Relaxed surfaces of SrNiTeO6 (P312)

Miller indices refer to the conventional cell with roughly a = 5.1 Å, c = 5.5 Å. A slab's termination, or an adsorbate's site, needn't be the most stable one. Unless it was free, the lattice is the bulk crystal's, which may come from another functional.

A (0001) slab with Ni2Te2O2 beyond the crystal's formula (Ni6O26Sr4Te6), relaxed in r2SCAN+rVV10:
42
Lattice="5 0 0 0 8.6603 0 0 0 28.3746" pbc="T T F"
O 2.782 6.912 8.224
Te 4.433 6 8.354
Te 2.466 1.48 9.027
O 3.697 4.371 9.085
O 1.131 5.006 9.201
Ni 1.534 6.872 9.505
Ni 0.163 3.46 9.596
O 4.214 1.783 9.673
O 2.017 8.608 10.041
O 4.748 6.905 10.08
O 1.63 2.57 10.307
Sr 2.565 4.63 11.438
Sr 4.964 0.26 11.527
O 3.098 0.246 13.119
O 0.897 1.922 13.146
O 3.473 3.003 13.108
O 0.622 4.574 13.106
O 3.409 6.259 13.117
O 0.977 7.322 13.126
Te 2.5 1.731 14.187
Ni 0 3.168 14.187
Te 0 6.046 14.187
Ni 2.5 7.495 14.187
O 4.103 1.922 15.229
O 4.023 7.322 15.249
O 1.902 0.246 15.255
O 1.527 3.003 15.266
O 4.378 4.574 15.269
O 1.591 6.259 15.257
Sr 0.036 0.26 16.848
Sr 2.435 4.63 16.937
O 3.37 2.57 18.068
O 0.252 6.905 18.295
O 2.983 8.608 18.334
O 0.786 1.783 18.702
Ni 4.837 3.46 18.779
Ni 3.466 6.872 18.87
O 3.869 5.006 19.174
Te 2.534 1.48 19.347
O 1.303 4.371 19.289
Te 0.567 6 20.021
O 2.218 6.912 20.151

A (0001) slab with Sr2O6 beyond the crystal's formula (Ni4O30Sr6Te4), relaxed in r2SCAN+rVV10:
44
Lattice="5 0 0 0 8.6603 0 0 0 29.5265" pbc="T T F"
O 0.048 6.432 7.765
O 1.387 6.877 8.024
O 4.806 5.251 8.503
Sr 2.277 4.847 9.312
Sr 0.049 8.321 9.503
O 0.846 1.544 10.903
O 3.4 2.698 10.92
O 3.068 8.552 10.908
O 0.651 4.2 11.046
O 3.498 5.95 11.035
O 1.068 6.842 10.996
Te 2.45 1.384 11.974
Ni 4.947 2.798 12.013
Te 0.052 5.666 12.14
Ni 2.554 7.143 12.092
O 4.028 1.56 13.047
O 1.461 2.594 13.088
O 4.379 4.186 13.149
O 1.866 8.571 13.073
O 1.646 5.897 13.191
O 4.108 6.997 13.153
Sr 0 0.02 14.763
Sr 2.5 4.144 14.763
O 3.354 5.897 16.335
O 3.539 2.594 16.438
O 0.621 4.186 16.377
O 0.892 6.997 16.373
O 0.972 1.56 16.479
O 3.134 8.571 16.453
Te 4.948 5.666 17.386
Ni 2.446 7.143 17.434
Ni 0.053 2.798 17.514
Te 2.55 1.384 17.553
O 4.349 4.2 18.48
O 1.502 5.95 18.492
O 3.932 6.842 18.53
O 4.154 1.544 18.624
O 1.6 2.698 18.606
O 1.932 8.552 18.619
Sr 4.951 8.321 20.023
Sr 2.723 4.847 20.214
O 0.194 5.251 21.023
O 3.613 6.877 21.502
O 4.952 6.432 21.761

A (0001) slab with Sr2O6 beyond the crystal's formula (Ni4O30Sr6Te4), relaxed in r2SCAN+rVV10:
44
Lattice="5 0 0 0 8.6603 0 0 0 29.5265" pbc="T T F"
O 0.011 6.364 7.807
O 1.342 6.819 8.04
O 4.811 5.135 8.455
Sr 2.301 4.793 9.343
Sr 0.061 8.337 9.523
O 0.847 1.567 10.89
O 3.392 2.721 10.915
O 3.059 8.575 10.884
O 3.51 5.962 11.033
O 1.069 6.856 11.007
O 0.655 4.218 11.06
Te 2.446 1.4 11.963
Ni 4.942 2.816 12.013
Ni 2.561 7.157 12.087
Te 0.057 5.683 12.155
O 4.026 1.571 13.035
O 1.458 2.597 13.091
O 4.108 7.027 13.147
O 1.866 8.583 13.062
O 4.377 4.205 13.159
O 1.646 5.911 13.205
Sr 0 0.048 14.763
Sr 2.5 4.145 14.763
O 3.354 5.911 16.322
O 3.542 2.597 16.436
O 0.623 4.205 16.368
O 0.892 7.027 16.379
O 0.974 1.571 16.492
O 3.134 8.583 16.465
Te 4.943 5.683 17.371
Ni 2.439 7.157 17.439
Ni 0.058 2.816 17.513
Te 2.554 1.4 17.563
O 4.345 4.218 18.466
O 1.49 5.962 18.493
O 3.931 6.856 18.52
O 4.153 1.567 18.637
O 1.608 2.721 18.612
O 1.941 8.575 18.643
Sr 4.939 8.337 20.003
Sr 2.699 4.793 20.183
O 0.189 5.135 21.071
O 3.658 6.819 21.486
O 4.989 6.364 21.719

A (0001) slab with Sr2O4 beyond the crystal's formula (Ni4O28Sr6Te4), relaxed in r2SCAN+rVV10:
42
Lattice="5 0 0 0 8.6603 0 0 0 33.7948" pbc="T T F"
O 0.645 2.402 10.402
O 4.235 2.414 10.38
Sr 2.427 3.739 11.543
Sr 4.917 0.398 11.653
O 3.306 5.832 12.977
O 0.844 7.034 13.02
O 0.603 4.216 13.078
O 3.079 8.572 13.132
O 1.065 1.649 13.227
O 3.594 2.524 13.199
Te 4.897 5.698 14.065
Ni 2.395 7.129 14.105
Ni 0.092 2.825 14.271
Te 2.592 1.354 14.356
O 4.361 4.241 15.22
O 1.467 5.929 15.159
O 3.911 6.912 15.175
O 1.64 2.696 15.346
O 1.885 8.525 15.303
O 4.201 1.524 15.366
Sr 2.5 4.45 16.897
Sr 0 8.366 16.897
O 0.799 1.524 18.428
O 3.36 2.696 18.448
O 3.115 8.525 18.492
O 0.639 4.241 18.574
O 3.533 5.929 18.636
O 1.089 6.912 18.62
Te 2.408 1.354 19.439
Ni 4.908 2.825 19.524
Te 0.103 5.698 19.729
Ni 2.605 7.129 19.69
O 3.935 1.649 20.568
O 1.406 2.524 20.596
O 4.398 4.216 20.716
O 1.921 8.572 20.663
O 1.694 5.832 20.818
O 4.156 7.034 20.775
Sr 0.083 0.398 22.141
Sr 2.573 3.739 22.252
O 0.765 2.414 23.415
O 4.355 2.402 23.393

A (0001) slab with Sr2O4 beyond the crystal's formula (Ni4O28Sr6Te4, net moment 4 μB), relaxed in r2SCAN+rVV10:
42
Lattice="5 0 0 0 8.6603 0 0 0 33.7948" pbc="T T F"
O 0.642 2.389 10.341
O 4.311 2.427 10.311
Sr 4.913 0.362 11.792
Sr 2.472 3.847 11.765
O 0.429 4.389 12.809
O 3.195 5.885 12.993
O 3.666 2.402 13.147
O 0.773 7.109 13.06
O 3.049 8.525 13.142
O 1.167 1.713 13.153
Te 4.836 5.693 14.03
Ni 2.333 7.131 14.111
Ni 0.146 2.804 14.231
Te 2.622 1.334 14.377
O 1.412 5.896 15.125
O 4.335 4.228 15.156
O 3.835 6.89 15.168
O 1.783 8.503 15.24
O 1.678 2.721 15.3
O 4.142 1.412 15.441
Sr 2.5 4.432 16.897
Sr 0 8.292 16.897
O 0.858 1.412 18.354
O 3.322 2.721 18.495
O 0.665 4.228 18.639
O 1.165 6.89 18.626
O 3.217 8.503 18.555
O 3.588 5.896 18.67
Te 2.378 1.334 19.418
Ni 4.854 2.804 19.564
Ni 2.667 7.131 19.684
Te 0.164 5.693 19.765
O 3.833 1.713 20.642
O 1.334 2.402 20.648
O 4.227 7.109 20.735
O 1.951 8.525 20.653
O 1.805 5.885 20.802
O 4.571 4.389 20.986
Sr 0.087 0.362 22.003
Sr 2.528 3.847 22.03
O 0.689 2.427 23.484
O 4.358 2.389 23.454

A (0001) slab with O4 beyond the crystal's formula (Ni4O28Sr4Te4), relaxed in r2SCAN+rVV10:
40
Lattice="5 0 0 0 8.6603 0 0 0 29.5265" pbc="T T F"
O 1.875 8.63 7.705
O 3.125 8.631 7.69
Sr 4.991 8.619 9.57
O 3.392 5.923 10.931
O 0.922 1.545 11.033
O 3.516 2.587 10.992
O 0.642 4.153 10.998
O 0.955 6.968 10.97
O 3.081 8.539 10.981
Te 4.976 5.647 11.988
Ni 2.49 7.109 12.036
Te 2.52 1.374 12.095
Ni 0.01 2.798 12.07
O 4.373 4.193 13.111
O 1.56 5.893 13.086
O 4.009 6.916 13.095
O 1.896 8.533 13.13
O 4.109 1.543 13.155
O 1.538 2.637 13.155
Sr 2.5 4.291 14.763
Sr 0 8.506 14.763
O 0.891 1.543 16.371
O 3.462 2.637 16.371
O 0.627 4.193 16.416
O 3.44 5.893 16.441
O 0.991 6.916 16.432
O 3.104 8.533 16.397
Te 2.48 1.374 17.431
Ni 4.99 2.798 17.456
Te 0.024 5.647 17.539
Ni 2.51 7.109 17.491
O 4.078 1.545 18.493
O 1.484 2.587 18.534
O 4.358 4.153 18.529
O 1.919 8.539 18.545
O 1.608 5.923 18.595
O 4.045 6.968 18.556
Sr 0.009 8.619 19.956
O 1.875 8.631 21.836
O 3.125 8.63 21.821

A (0001) slab with O4 beyond the crystal's formula (Ni4O28Sr4Te4, net moment 3.8 μB), relaxed in r2SCAN+rVV10:
40
Lattice="5 0 0 0 8.6603 0 0 0 29.5265" pbc="T T F"
O 1.875 8.636 7.59
O 3.103 8.645 7.582
Sr 4.982 8.622 9.665
O 3.392 5.923 10.922
O 0.935 1.559 11.029
O 3.522 2.574 10.984
O 0.641 4.154 10.994
O 0.953 6.955 10.962
O 3.051 8.542 10.963
Te 4.967 5.638 11.987
Ni 2.482 7.108 12.029
Te 2.524 1.381 12.105
Ni 0.014 2.796 12.068
O 4.123 1.526 13.147
O 4.362 4.186 13.107
O 1.552 5.894 13.083
O 4.005 6.919 13.083
O 1.89 8.537 13.123
O 1.546 2.646 13.156
Sr 2.5 4.305 14.763
Sr 0 8.489 14.763
O 0.877 1.526 16.38
O 3.454 2.646 16.371
O 0.638 4.186 16.42
O 3.448 5.894 16.443
O 0.995 6.919 16.443
O 3.11 8.537 16.404
Te 2.476 1.381 17.422
Ni 4.986 2.796 17.459
Te 0.033 5.638 17.539
Ni 2.518 7.108 17.497
O 4.065 1.559 18.498
O 1.478 2.574 18.543
O 4.359 4.154 18.533
O 1.608 5.923 18.605
O 4.047 6.955 18.564
O 1.949 8.542 18.563
Sr 0.018 8.622 19.862
O 1.897 8.645 21.945
O 3.125 8.636 21.936

A (0001) slab with Ni2Te2O14 beyond the crystal's formula (Ni4O26Sr2Te4), relaxed in r2SCAN+rVV10:
36
Lattice="5 0 0 0 8.6603 0 0 0 29.5265" pbc="T T F"
O 1.599 6.892 9.487
O 1.576 7.656 10.418
O 3.607 5.996 10.939
O 0.939 1.522 11.024
O 3.284 8.552 10.956
O 3.553 2.69 11.072
O 0.717 4.12 11.077
Te 2.546 1.416 12.043
Ni 2.695 7.196 12.011
Ni 0.065 2.693 12.11
Te 4.934 5.442 12.147
O 1.592 5.957 12.892
O 4.171 1.415 13.086
O 1.961 8.526 13.055
O 1.589 2.578 13.221
O 4.413 4.054 13.276
O 4.051 6.759 13.257
Sr 2.5 4.347 14.763
Sr 0 8.53 14.763
O 3.411 2.578 16.305
O 0.587 4.054 16.25
O 0.949 6.759 16.269
O 0.829 1.415 16.44
O 3.039 8.526 16.471
O 3.408 5.957 16.635
Ni 4.935 2.693 17.416
Te 0.066 5.442 17.379
Te 2.454 1.416 17.483
Ni 2.305 7.196 17.516
O 4.283 4.12 18.449
O 4.061 1.522 18.502
O 1.447 2.69 18.455
O 1.393 5.996 18.588
O 1.716 8.552 18.571
O 3.424 7.656 19.108
O 3.401 6.892 20.039
